Relaxed structures: MoTa on amorphous Al2O3

The learned potential PET-MAD made the oxide and the electrode by melting and quenching. DFT then relaxed the atoms toward forces of 0.1 eV/Å.

A periodic stack of oxide and electrode (Al58Mo36O87Ta36), relaxed in r2SCAN:
217
Lattice="10.5 0 0 0 10.5 0 0 0 28.1981" pbc="T T T"
O 8.822 2.517 0.034
Al 1.459 3.164 0.219
O 4.332 10.381 0.192
O 0.711 6.77 0.277
O 6.363 6.813 0.303
O 8.787 8.466 0.314
Al 8.348 10.276 0.394
O 8.96 5.899 0.461
O 3.239 2.624 0.56
Al 4.635 1.466 0.677
O 0.06 4.013 1.044
O 0.852 1.491 1.066
Al 5.099 5.861 1.084
Al 7.392 7.88 1.217
O 1.984 9.18 1.241
O 3.483 6.413 1.466
O 6.915 9.517 1.463
Al 10.409 5.73 1.632
Al 9.201 2.483 1.809
O 8.562 0.773 1.899
O 5.769 1.559 2.045
O 7.861 3.548 2.407
O 5.746 5.04 2.468
Al 6.879 0.211 2.754
Al 0.862 1.107 2.798
O 1.143 6.252 2.846
O 7.276 7.078 2.772
Al 2.064 9.423 2.899
Al 7.67 5.272 2.982
Al 2.824 6.507 3.096
Al 6.449 2.745 3.202
O 9.393 5.662 3.205
O 10.354 2.448 3.303
O 2.523 0.628 3.366
O 0.348 9.958 3.373
O 2.834 8.133 3.812
O 5.993 9.541 3.992
O 7.216 1.404 4.146
Al 5.209 5.052 4.206
O 3.391 5.242 4.174
Al 6.691 7.883 4.228
O 5.141 3.247 4.29
Al 0.129 6.255 4.345
O 7.082 4.784 4.601
O 5.438 6.752 4.886
Al 0.158 3.122 4.968
Al 0.057 9.527 5.081
Al 2.566 0.919 5.177
O 0.787 4.834 5.233
O 0.523 7.777 5.191
O 8.037 8.119 5.241
O 1.604 2.303 5.39
Al 2.43 8.267 5.614
Al 5.329 10.121 5.585
O 4.281 1.064 5.679
O 9.046 2.873 5.703
O 1.73 9.924 5.702
Al 7.95 1.331 5.785
Al 2.564 4.913 5.834
O 9.281 10.445 5.915
Al 4.977 2.691 5.959
Al 7.777 4.101 6.066
O 4.195 8.86 6.088
O 2.937 6.656 6.313
Al 4.67 7.197 6.454
O 6.831 10.468 6.481
O 6.664 2.759 6.601
O 3.918 3.959 6.572
Al 8.108 9.193 6.584
O 8.174 5.437 7.076
O 5.757 7.045 7.762
O 8.326 8.203 7.976
Al 7.443 6.642 8.259
Mo 9.391 4.552 8.664
Mo 3.65 3.804 8.781
Mo 1.174 3.179 9.263
Ta 6.748 3.276 9.256
Mo 2.671 5.839 9.361
Ta 0.036 0.473 9.599
Mo 4.749 7.312 9.713
Mo 9.414 8.35 9.827
Ta 1.671 8.406 9.773
Mo 2.436 1.163 10.002
Mo 8.989 2.771 10.394
Ta 6.973 0.546 10.498
Ta 4.757 2.149 10.731
Ta 0.277 5.369 10.665
Mo 7.895 5.475 10.672
Ta 4.063 9.609 10.891
Ta 5.117 5.162 11.087
Ta 6.989 8.145 11.108
Ta 2.748 3.908 11.649
Ta 9.153 10.115 11.814
Mo 2.558 7.071 11.891
Mo 1.279 9.727 11.887
Ta 0.528 2.327 12.107
Ta 6.951 2.962 12.239
Ta 9.579 7.25 12.381
Mo 3.153 1.325 12.752
Mo 5.741 0.159 12.882
Mo 9.075 4.339 12.896
Mo 5.181 7.808 12.904
Mo 6.984 5.893 13.128
Ta 0.91 5.271 13.393
Mo 8.82 1.473 13.692
Ta 3.305 9.284 13.838
Ta 3.606 5.872 13.905
Ta 4.989 3.27 14.034
Ta 7.656 8.731 14.003
Ta 1.058 0.561 14.34
Ta 0.877 8.024 14.438
Mo 2.399 3.195 14.519
Mo 10.234 3.297 14.974
Ta 6.715 0.952 15.181
Mo 7.521 3.869 15.218
Ta 9.133 6.312 15.369
Ta 6.162 6.653 15.539
Mo 9.569 9.789 15.588
Mo 5.272 9.206 15.725
Ta 3.8 1.074 15.914
Mo 1.507 5.327 15.986
Ta 3.294 7.452 16.34
Mo 4.46 4.862 16.37
Mo 1.897 9.783 16.6
Ta 8.794 1.776 16.754
Mo 0.899 1.959 16.957
Ta 7.643 8.576 17.108
Mo 0.39 7.426 17.191
Mo 5.873 2.642 17.259
Mo 2.936 3.195 17.488
Mo 7.212 5.143 17.536
Ta 10.199 4.384 17.846
Mo 4.632 9.695 18.193
Ta 10.005 9.874 18.167
Ta 5.332 7.123 18.339
Mo 2.436 5.735 18.475
Ta 7.166 0.611 18.563
Ta 8.938 6.808 18.779
Mo 2.49 8.498 18.758
Mo 2.003 0.717 18.955
Ta 4.755 4.437 19.138
Ta 4.633 1.71 19.34
Mo 7.874 3.52 19.289
Ta 9.788 1.974 19.507
Mo 1.732 3.114 19.596
O 2.054 6.963 20.339
O 5.172 5.974 20.482
O 9.547 7.529 20.706
O 5.039 3.148 20.853
O 7.943 4.694 21.11
Al 3.494 6.25 21.163
Al 7.662 0.93 21.321
Al 0.587 6.934 21.345
Al 6.683 5.849 21.38
O 6.914 7.604 21.485
Al 9.478 3.936 21.747
Al 8.498 8.353 21.898
O 0.166 5.299 22.044
O 8.217 10.02 22.151
O 4.061 7.535 22.314
Al 5.701 3.225 22.448
Al 5.562 8.479 22.372
O 5.139 10.142 22.451
O 2.759 5.472 22.645
O 7.08 2.101 22.709
O 1.15 7.837 22.77
O 5.98 4.982 22.918
Al 1.229 5.038 23.443
O 9.288 3.614 23.526
O 8.971 7.628 23.48
O 4.539 2.401 23.582
Al 2.757 7.156 23.607
Al 4.419 0.511 23.68
O 6.276 7.82 23.878
Al 8.165 2.437 24.101
O 2.697 0.838 24.24
O 1.377 3.445 24.244
Al 5.711 6.179 24.217
Al 0.064 7.676 24.326
Al 2.878 2.609 24.383
O 1.274 6.353 24.644
O 3.06 8.68 24.701
O 0.288 9.479 24.841
O 4.12 6.386 24.884
Al 7.848 7.729 24.903
O 9.445 1.532 25.03
Al 1.954 9.969 25.104
O 5.241 0.525 25.267
O 6.996 2.628 25.448
Al 0.01 3.033 25.417
O 7.848 9.508 25.37
O 6.932 6.178 25.539
Al 5.293 2.247 25.624
Al 9.394 10.33 25.594
O 3.771 3.163 25.785
O 9.443 7.438 25.925
Al 4.11 7.833 25.881
Al 6.349 10.006 26.238
O 9.874 4.348 26.295
O 5.538 8.534 26.466
O 1.013 2.3 26.83
O 2.007 10.241 26.863
Al 6.514 5.663 27.138
Al 7.269 2.428 27.333
O 3.108 7.723 27.328
O 9.757 10.477 27.341
O 7.186 0.565 27.409
O 5.405 2.42 27.486
Al 3.844 3.724 27.462
O 7.346 4.232 27.523
Al 9.709 7.234 27.638
Al 0.773 0.741 27.657
O 4.868 5.127 27.674
Al 9.119 4.269 27.824
O 2.308 4.661 27.755
Al 3.008 9.369 28.091
Al 2.373 6.371 28.174

A periodic stack of oxide and electrode (Al58Mo36O87Ta36), relaxed in r2SCAN:
217
Lattice="10.5 0 0 0 10.5 0 0 0 27.6962" pbc="T T T"
O 9.6 0.715 0.005
O 6.769 2.24 0.299
O 2.084 1.47 0.419
O 6.457 7.319 0.425
O 1.844 9.573 0.472
Al 1.804 7.72 0.612
Al 7.929 0.966 0.8
O 3.708 7.75 0.874
Al 0.02 9.755 0.855
Al 6.545 3.951 1.131
O 10.402 2.943 1.234
O 4.736 3.403 1.152
Al 1.038 4.409 1.302
O 1.902 6.103 1.401
O 0.205 8.067 1.591
Al 2.243 0.387 1.839
O 10.02 5.193 1.983
Al 6.741 7.034 2.173
O 6.159 5.393 2.259
O 0.532 0.206 2.406
O 8.312 0.529 2.412
Al 9.303 3.631 2.434
O 7.574 3.485 2.466
Al 3.74 3.198 2.608
Al 10.066 6.818 2.64
Al 4.03 8.103 2.563
O 2.218 4.081 2.721
O 8.324 7.149 2.948
O 5.739 8.308 2.933
O 3.249 9.615 2.923
O 3.258 1.544 2.952
Al 2.3 5.804 3.068
Al 9.702 0.877 3.384
O 3.686 6.675 3.644
O 9.694 2.62 3.837
Al 6.576 4.419 3.859
O 0.906 6.486 3.858
O 4.645 3.802 4.032
Al 3.773 0.347 4.127
O 5.552 0.279 4.55
O 8.519 5.004 4.491
Al 5.936 9.056 4.563
O 6.277 6.034 4.792
Al 8.004 6.693 4.773
O 9.557 0.135 5.014
O 7.041 3.037 5.021
O 7.427 8.466 5.113
Al 8.802 3.427 5.184
Al 4.633 6.503 5.236
O 9.62 7.47 5.329
O 4.629 8.283 5.507
O 2.943 0.043 5.635
Al 0.692 6.708 5.599
Al 8.984 9.072 5.576
Al 6.232 1.619 5.678
Al 3.852 3.593 5.672
O 2.249 2.901 6.108
O 4.635 2.109 6.227
O 3.977 5.244 6.329
O 2.028 7.648 6.28
O 0.367 5.233 6.435
O 9.743 2.747 6.507
Al 3.275 8.996 6.575
Al 9.352 0.933 6.709
O 7.511 1.083 6.742
Al 3.062 1.322 6.984
Al 0.832 3.623 7.062
O 8.946 9.485 7.24
O 0.316 0.606 7.656
Mo 9.682 6.158 8.319
Ta 1.863 7.481 8.424
Ta 3.893 5.301 8.512
Mo 0.047 9.264 8.625
Ta 8.006 8.127 8.687
Mo 7.513 1.297 8.843
Mo 6.816 5.533 9.103
Mo 2.772 2.93 9.245
Ta 8.824 3.549 9.16
Ta 4.944 7.74 9.181
Mo 3.151 9.86 9.173
Ta 0.493 1.356 9.548
Mo 0.983 5.057 9.636
Ta 5.829 2.96 10.103
Mo 6.328 10.327 10.209
Ta 10.202 7.302 10.767
Ta 9.155 9.889 10.753
Ta 2.777 6.891 11.014
Mo 5.461 5.885 11.105
Mo 7.251 7.803 11.125
Mo 1.636 9.418 11.098
Ta 3.107 1.403 11.315
Mo 0.554 3.353 11.339
Mo 8.56 5.049 11.315
Mo 3.203 4.173 11.358
Ta 8.33 2.114 11.552
Mo 4.56 9.066 11.664
Mo 5.63 0.938 12.382
Ta 0.235 1.024 12.494
Mo 6.386 3.949 12.611
Mo 0.824 5.586 12.625
Mo 0.428 8.602 13.246
Ta 5.874 7.261 13.388
Mo 2.936 7.872 13.497
Ta 8.058 9.525 13.522
Mo 2.628 0.179 13.587
Ta 8.777 6.514 13.635
Ta 3.729 5.237 13.686
Mo 1.796 3.086 13.913
Ta 9.574 3.752 14.005
Ta 4.447 2.52 14.118
Mo 7.304 1.766 14.156
Ta 5.101 9.979 14.688
Ta 10.435 0.728 15.035
Ta 6.483 4.644 15.214
Ta 1.253 5.99 15.291
Mo 4.331 7.019 15.653
Ta 7.02 7.742 15.726
Ta 9.717 8.381 15.657
Ta 2.062 8.977 15.834
Ta 2.901 1.179 16.23
Mo 7.73 10.354 16.172
Mo 8.529 2.517 16.346
Mo 0.666 3.216 16.332
Mo 5.739 1.826 16.533
Mo 3.792 4.123 16.589
Ta 9.034 5.498 16.587
Ta 4.765 9.37 17.361
Ta 10.396 0.229 17.631
Mo 2.897 7.089 17.622
Ta 5.93 6.297 17.719
Mo 0.218 7.586 17.912
Ta 6.827 3.817 18.072
Ta 1.134 5.125 18.151
Mo 2.396 9.906 18.297
Mo 7.906 1.048 18.407
Mo 1.954 2.446 18.443
Ta 8.102 8.351 18.381
Mo 4.341 2.204 18.481
Ta 9.656 3.249 18.795
Mo 4.103 4.889 18.994
Ta 8.578 5.821 19.15
O 7.606 8.484 20.392
Al 3.18 0.431 20.525
O 1.92 9.697 20.628
O 7.304 0.707 20.696
O 4.537 1.803 20.685
O 9.903 3.245 20.898
O 4.325 4.466 21.047
Al 8.609 1.996 21.111
O 2.087 1.848 21.162
Al 8.459 9.799 21.24
O 9.762 0.615 21.262
Al 7.226 6.881 21.351
O 4.53 9.927 21.38
Al 5.715 0.752 21.451
Al 3.466 3 21.524
Al 0.541 9.957 21.608
O 5.354 7.051 21.697
Al 0.849 2.941 21.829
O 9.852 8.682 21.899
O 2.028 4.198 22.186
O 6.923 5.011 22.204
Al 5.227 5.362 22.194
Al 4.461 8.443 22.29
O 8.162 2.392 22.84
O 7.931 9.941 22.953
O 5.894 1.306 23.064
O 7.734 7.314 23.068
O 3.768 2.757 23.338
Al 7.877 4.083 23.318
O 3.008 8.371 23.35
O 0.928 10.276 23.369
O 0.452 2.528 23.544
Al 9.011 8.505 23.486
Al 2.956 4.287 23.668
O 4.471 5.235 23.83
O 5.374 8.77 23.79
Al 7.517 0.92 23.877
O 9.315 4.699 24.163
Al 1.503 8.801 24.155
Al 0.242 1.016 24.43
Al 6.704 7.845 24.417
O 0.004 7.913 24.431
Al 4.853 1.777 24.456
Al 0.233 3.852 24.693
Al 3.937 9.226 24.806
O 9.087 0.626 24.933
O 7.01 4.104 24.891
O 1.802 4.702 24.921
O 3.785 0.49 25.028
O 8.045 8.654 25.238
O 6.383 0.906 25.344
Al 5.378 4.846 25.394
O 6.267 6.545 25.593
O 2.321 9.188 25.66
O 1.156 1.255 25.898
O 4.768 3.135 25.866
Al 8.498 4.394 25.936
Al 10.28 7.409 26.121
O 9.905 3.305 26.192
O 4.965 8.787 26.274
Al 8.732 10.012 26.321
O 9.048 6.174 26.396
Al 2.317 5.334 26.548
Al 2.57 0.327 26.646
O 4.069 5.786 26.554
Al 5.784 10.337 26.622
O 1.356 6.851 26.745
Al 7.426 6.48 26.948
O 9.928 8.879 27.008
Al 4.815 7.31 27.24
Al 0.526 2.232 27.381
O 1.667 3.997 27.43
O 7.279 4.758 27.385
O 4.457 0.664 27.474
Al 5.023 2.324 27.455
O 7.316 10.123 27.467

A periodic stack of oxide and electrode (Al58Mo36O87Ta36), relaxed in r2SCAN:
217
Lattice="10.5 0 0 0 10.5 0 0 0 28.1559" pbc="T T T"
O 8.658 8.54 0.072
O 6.388 0.191 0.263
O 0.878 0.913 0.315
O 8.557 2.042 0.444
O 6.055 7.592 0.446
Al 6.8 6.041 0.686
Al 6.976 9.046 0.666
Al 9.748 7.327 0.833
Al 10.078 1.667 1.211
Al 3.744 6.279 1.185
Al 2.391 1.54 1.292
O 5.262 5.2 1.278
Al 2.164 8.849 1.524
O 8.342 6.502 1.643
Al 7.398 1.083 1.704
O 0.723 7.754 1.797
O 3.4 2.914 1.883
O 6.257 2.342 2.063
O 2.463 5.427 2.121
Al 5.096 3.58 2.194
O 3.556 7.873 2.18
O 7.292 9.765 2.275
O 2.445 10.489 2.297
O 0.86 2.324 2.384
O 9.123 1.107 2.607
Al 1.319 6.36 3.139
Al 2.651 3.812 3.248
Al 8.47 6.162 3.349
O 10.181 5.795 3.57
O 4.407 4.287 3.704
Al 10.3 1.682 3.763
O 7.474 4.835 3.823
Al 7.224 9.253 3.943
Al 2.429 0.461 4.024
Al 3.848 8.137 3.998
O 8.257 7.743 4.195
O 2.847 2.148 4.323
O 1.914 7.649 4.263
O 5.703 8.36 4.291
O 1.7 4.796 4.4
O 0.725 0.393 4.645
O 3.478 9.763 4.777
O 7.606 0.137 4.924
O 9.934 2.968 4.866
Al 0.038 4.684 5.036
Al 4.495 5.131 5.195
O 4.1 6.825 5.249
O 5.624 2.289 5.495
Al 7.547 4.538 5.525
Al 3.943 2.392 5.71
O 9.026 5.628 5.862
Al 8.78 7.436 5.87
Al 5.695 7.481 5.903
Al 1.386 7.769 5.939
Al 6.98 1.359 6.005
O 6.064 5.473 6.033
O 10.202 8.464 6.016
Al 0.319 10.147 6.248
O 3.576 4.077 6.287
O 7.952 2.993 6.462
Al 3.572 9.886 6.626
Al 9.778 2.702 6.732
O 7.304 7.914 6.726
O 3.395 1.123 6.795
O 0.569 3.971 6.766
O 1.873 9.297 6.787
O 1.501 6.402 6.97
O 4.958 8.815 6.957
O 10.109 0.967 7.138
Al 2.138 4.708 7.202
O 6.913 0.417 7.497
Al 6.534 9.247 7.891
Mo 5.612 4.956 8.208
Ta 7.899 3.873 8.808
Mo 3.141 1.463 8.858
Mo 4.663 7.285 8.983
Mo 7.779 6.941 9.118
Mo 0.129 3.896 9.18
Ta 1.367 6.574 9.152
Ta 9.922 1.408 9.263
Mo 2.143 9.014 9.409
Mo 7.074 0.97 9.579
Ta 3.39 4.78 9.669
Mo 9.515 8.66 10.031
Ta 5.092 2.675 10.253
Mo 6.34 8.548 10.431
Ta 4.207 10.273 10.378
Mo 2.014 2.668 10.62
Mo 9.403 5.665 10.647
Ta 6.298 5.429 10.84
Ta 1.1 0.193 11.029
Mo 7.852 2.886 11.158
Ta 3.77 7.165 11.29
Mo 8.551 0.153 11.404
Ta 1.291 5.097 11.743
Ta 0.889 7.803 11.759
Ta 8.254 7.62 12.208
Ta 5.946 0.715 12.332
Ta 10.349 2.373 12.28
Mo 3.757 4.441 12.324
Mo 2.658 9.628 12.781
Ta 3.315 1.768 12.969
Mo 6.016 3.374 13.024
Ta 8.587 4.736 13.15
Mo 5.526 8.456 13.265
Mo 9.921 9.521 13.262
Mo 5.869 6.07 13.37
Ta 2.91 6.855 13.841
Mo 10.413 6.428 13.938
Mo 8.353 2.042 14.015
Mo 1.234 3.82 14.115
Mo 7.473 10.089 14.123
Mo 1.063 0.812 14.328
Mo 4.22 4.269 14.94
Mo 5.55 1.712 15.039
Ta 3.798 9.986 15.043
Ta 8.109 7.448 15.136
Ta 1.075 8.511 15.148
Mo 6.838 4.392 15.575
Ta 5.107 6.905 15.748
Ta 9.422 4.944 15.968
Mo 9.583 10.117 15.995
Ta 2.923 2.372 16.094
Ta 1.964 5.573 16.107
Ta 0.015 2.411 16.305
Mo 6.287 9.278 16.358
Mo 7.627 1.31 16.697
Mo 1.572 0.174 17.05
Mo 10.38 7.121 17.173
Ta 3.033 8.236 17.214
Ta 5.651 2.97 17.501
Mo 7.211 6.278 17.515
Ta 4.392 0.383 17.589
Ta 4.155 5.325 17.824
Ta 8.312 8.886 18.03
Ta 0.868 4.227 18.227
Ta 8.394 3.572 18.28
Ta 5.567 8.122 18.541
Ta 9.614 0.958 18.637
Mo 0.507 8.904 18.803
Ta 6.812 0.592 18.986
Mo 9.554 5.791 19.088
Ta 2.066 6.645 19.187
Mo 6.367 5.015 19.434
Al 8.561 9.78 20.654
Al 8.381 2.207 20.914
O 9.675 0.735 20.978
O 0.141 8.931 20.964
O 2.845 6.765 21.147
O 7.221 0.541 21.207
O 9.54 6.086 21.195
O 4.747 1.389 21.441
O 6.991 3.441 21.383
O 6.781 5.975 21.357
O 2.602 10.075 21.354
O 5.222 8.769 21.478
Al 0.761 0.021 21.61
O 1.429 1.837 21.615
O 3.819 3.935 21.631
Al 3.355 8.472 21.586
Al 5.315 3.08 21.846
Al 8.232 4.882 21.796
Al 3.056 1.24 21.881
O 9.373 3.371 21.927
Al 6.606 7.615 21.911
Al 9.807 7.682 21.863
O 8.188 8.493 21.919
Al 5.726 10.486 21.97
Al 2.913 5.272 22.253
Al 0.525 3.116 22.46
O 1.196 4.794 22.728
O 3.119 8.182 23.342
O 0.233 7.458 23.381
O 0.813 10.147 23.378
O 8.583 5.557 23.503
O 5.483 2.911 23.613
O 5.574 0.007 23.699
O 3.114 1.284 23.657
Al 10.426 5.743 23.699
O 6.163 7.416 23.65
O 3.875 5.568 23.81
O 0.536 2.501 24.115
Al 4.402 7.239 24.204
Al 1.492 8.574 24.255
Al 1.561 0.88 24.459
Al 4.677 1.544 24.505
Al 4.914 4.265 24.65
Al 7.332 6.335 24.595
O 6.15 5.28 25.236
Al 5.722 9.62 25.285
O 0.182 5.197 25.35
O 3.958 3.046 25.514
O 2.149 9.818 25.474
O 1.863 7.276 25.604
Al 0.388 3.32 25.719
O 4.531 8.254 25.672
O 8.52 6.897 25.82
O 7.278 9.295 25.842
O 4.958 0.558 25.981
O 1.427 1.635 26.137
O 10.23 9.556 26.319
Al 8.752 8.673 26.421
O 9.285 3.554 26.469
Al 2.995 8.208 26.646
Al 2.812 2.663 26.744
Al 9.205 5.424 26.663
Al 1.501 5.906 26.771
O 1.736 4.067 26.851
Al 1.141 10.357 26.97
O 6.248 2.7 27.145
Al 5.343 1.302 27.539
Al 7.828 3.21 27.483
O 10.438 6.233 27.723
O 2.994 6.619 27.727
O 7.772 5.004 27.767
O 2.274 9.217 27.948
O 3.534 1.602 27.96

A periodic stack of oxide and electrode (Al58Mo36O87Ta36), relaxed in r2SCAN:
217
Lattice="10.5 0 0 0 10.5 0 0 0 27.2307" pbc="T T T"
O 5.529 3.068 0.215
Al 7.636 6.599 0.224
O 5.879 6.38 0.442
Al 5.031 4.839 0.493
O 8.359 2.499 0.591
O 3.689 8.181 0.654
O 4.59 0.546 0.892
O 3.26 5.016 0.915
Al 2.088 7.317 0.977
O 6.72 8.691 1.244
Al 3.047 9.934 1.243
O 0.59 6.029 1.252
Al 0.727 1.84 1.372
Al 6.855 2.926 1.391
Al 5.172 7.78 1.541
O 1.464 8.928 1.513
Al 8.438 0.856 1.561
O 8.471 6.873 1.743
O 1.452 3.285 1.917
O 9.091 9.716 1.93
O 2.084 0.861 2.03
O 6.362 4.435 2.118
O 6.861 1.366 2.333
Al 1.969 4.958 2.392
O 9.864 1.569 2.518
Al 8.058 8.409 2.541
Al 5.269 0.548 2.602
Al 0.172 9.273 2.597
O 2.597 6.715 2.689
O 4.622 9.354 2.703
Al 9.782 6.163 2.804
Al 2.561 2.352 3.131
O 5.55 6.985 3.129
O 10.036 7.823 3.441
O 4.201 1.678 3.469
O 3.141 4.044 3.48
Al 6.509 5.514 3.525
O 0.507 5.156 3.652
O 8.223 5.789 4.058
Al 5.619 8.713 4.131
O 7.366 8.687 4.079
Al 10.36 1.221 4.176
O 0.245 10.038 4.164
Al 2.987 7.21 4.31
O 5.815 0.081 4.584
O 1.394 2.033 4.592
O 5.632 4.775 4.92
Al 3.873 4.455 5.01
O 1.826 8.339 4.996
Al 0.04 8.454 5.137
Al 4.683 1.453 5.183
O 4.274 8.182 5.162
O 8.984 1.093 5.309
O 2.685 5.763 5.335
Al 0.923 5.347 5.355
Al 7.23 0.765 5.474
O 6.264 2.253 5.671
Al 8.556 6.073 5.827
O 10.308 6.692 5.818
O 3.345 0.408 5.854
O 3.63 2.892 5.875
Al 3.047 9.186 6.007
Al 2.177 1.786 6.259
O 8.234 4.291 6.31
Al 6.393 3.907 6.447
O 0.537 4.155 6.583
O 9.812 9.159 6.647
Al 9.701 0.46 6.967
O 7.124 0.002 7.072
O 0.931 0.843 7.115
Al 9.511 3.453 7.358
O 2.279 8.684 7.507
Mo 3.917 3.428 8.023
Mo 0.515 7.452 8.161
Ta 5.705 9.663 8.244
Mo 5.231 5.557 8.433
Mo 7.983 5.551 8.387
Ta 7.81 1.352 8.68
Ta 1.301 4.628 8.694
Mo 3.623 7.751 8.795
Ta 8.94 8.915 8.77
Ta 1.518 9.996 8.975
Mo 1.06 2.112 9.055
Mo 3.992 1.08 9.181
Mo 6.758 7.573 9.346
Ta 5.879 2.982 9.803
Ta 9.281 3.397 10.06
Ta 9.766 6.372 10.176
Mo 3.832 5.176 10.46
Mo 2.09 6.968 10.68
Mo 3.801 9.455 10.652
Ta 6.583 10.347 10.698
Ta 9.387 0.514 10.829
Mo 3.141 2.898 10.75
Ta 7.014 5.308 10.817
Mo 0.524 8.813 10.977
Mo 1.631 0.996 11.495
Ta 0.948 4.306 11.581
Ta 5.07 7.237 11.689
Ta 8.116 8.215 11.751
Mo 7.389 2.529 11.899
Mo 4.588 1.149 12.199
Mo 8.977 4.96 12.573
Ta 5.289 4.256 12.838
Mo 2.778 5.532 13.059
Ta 0.182 7.006 13.068
Ta 9.979 2.3 13.206
Ta 2.724 8.554 13.179
Mo 0.129 10.114 13.229
Mo 7.794 0.468 13.259
Ta 2.466 2.617 13.521
Ta 5.681 9.311 13.515
Mo 7.147 6.49 13.658
Mo 4.535 6.717 14.424
Ta 8.667 8.725 14.449
Mo 5.671 2.103 14.467
Mo 7.957 3.532 14.563
Mo 0.559 4.367 14.598
Ta 3.522 0.48 14.919
Mo 3.624 4.069 15.419
Mo 9 5.974 15.539
Ta 1.815 6.567 15.564
Ta 1.084 9.438 15.64
Ta 9.187 0.767 15.699
Mo 6.212 4.973 15.695
Mo 6.461 0.13 15.829
Mo 3.866 8.727 15.964
Ta 1.537 1.98 16.237
Ta 6.643 7.872 16.243
Mo 9.778 3.136 16.664
Ta 7.245 2.638 17.093
Ta 9.322 8.317 17.162
Ta 4.418 2.033 17.308
Ta 4.386 6.553 17.303
Mo 2.351 4.502 17.487
Ta 10.372 5.506 17.71
Mo 1.396 7.947 17.785
Mo 5.304 9.851 17.939
Ta 0.036 0.231 18.012
Mo 5.083 4.266 18.022
Mo 7.587 5.98 17.992
Ta 2.696 10.498 18.131
Ta 7.659 0.191 18.5
Ta 6.786 8.016 19.237
O 9.341 5.66 19.628
Al 9.809 7.498 19.744
O 10.418 0.251 20.072
O 2.631 0.12 20.211
O 7.795 1.308 20.343
Al 3.678 1.528 20.701
O 0.853 7.95 20.72
Al 1.169 9.71 20.719
O 8.486 8.184 20.751
Al 9.47 1.401 20.914
O 5.088 2.713 20.965
Al 9.304 4.529 20.975
O 10.251 2.987 21.078
O 5.955 7.69 21.183
Al 6.765 2.409 21.266
O 2.736 2.966 21.356
O 7.646 3.903 21.381
O 0.834 5.392 21.491
Al 1.969 6.852 21.707
Al 1.248 3.694 21.773
O 3.381 5.678 21.758
Al 4.199 4.058 21.867
O 3.333 8.133 21.926
Al 7.407 8.149 22.089
Al 4.7 6.872 22.204
O 5.622 5.181 22.387
O 9.306 0.595 22.467
O 3.992 0.665 22.452
O 1.305 10.074 22.488
O 9.15 5.251 22.589
Al 3.046 9.67 22.732
Al 7.378 5.19 22.774
O 6.61 1.641 22.968
O 7.498 6.934 23.32
Al 0.19 5.628 23.354
O 7.057 9.345 23.37
Al 7.817 0.432 23.462
O 0.981 3.965 23.511
O 1.305 7.03 23.455
Al 4.891 1.718 23.602
O 4.415 3.424 23.601
Al 0.042 0.175 23.729
O 5.057 6.872 24.084
Al 5.185 4.984 24.36
O 3.107 9.065 24.414
O 7.017 4.647 24.531
O 1.017 1.457 24.609
Al 6.534 7.87 24.583
O 8.894 0.546 24.823
Al 1.605 8.064 24.877
Al 0.583 3.139 24.984
O 9.949 5.759 24.964
O 0.549 9.495 25.042
O 4.72 1.011 25.243
O 9.33 3.068 25.333
Al 8.58 4.67 25.357
Al 4.105 9.82 25.643
O 5.679 9.097 25.743
O 4.344 4.814 25.924
Al 1.231 0.363 26.008
O 7.684 7.768 26.078
O 1.121 4.312 26.237
Al 8.885 1.563 26.302
O 1.462 7.134 26.405
Al 2.813 4.181 26.637
O 2.854 2.461 26.662
Al 0.159 5.798 26.674
O 2.704 10.245 26.675
Al 7.057 9.278 26.846
Al 4.419 1.794 26.872
O 8.729 5.309 26.986
O 7.864 0.269 27.123
O 0.08 1.177 27.091
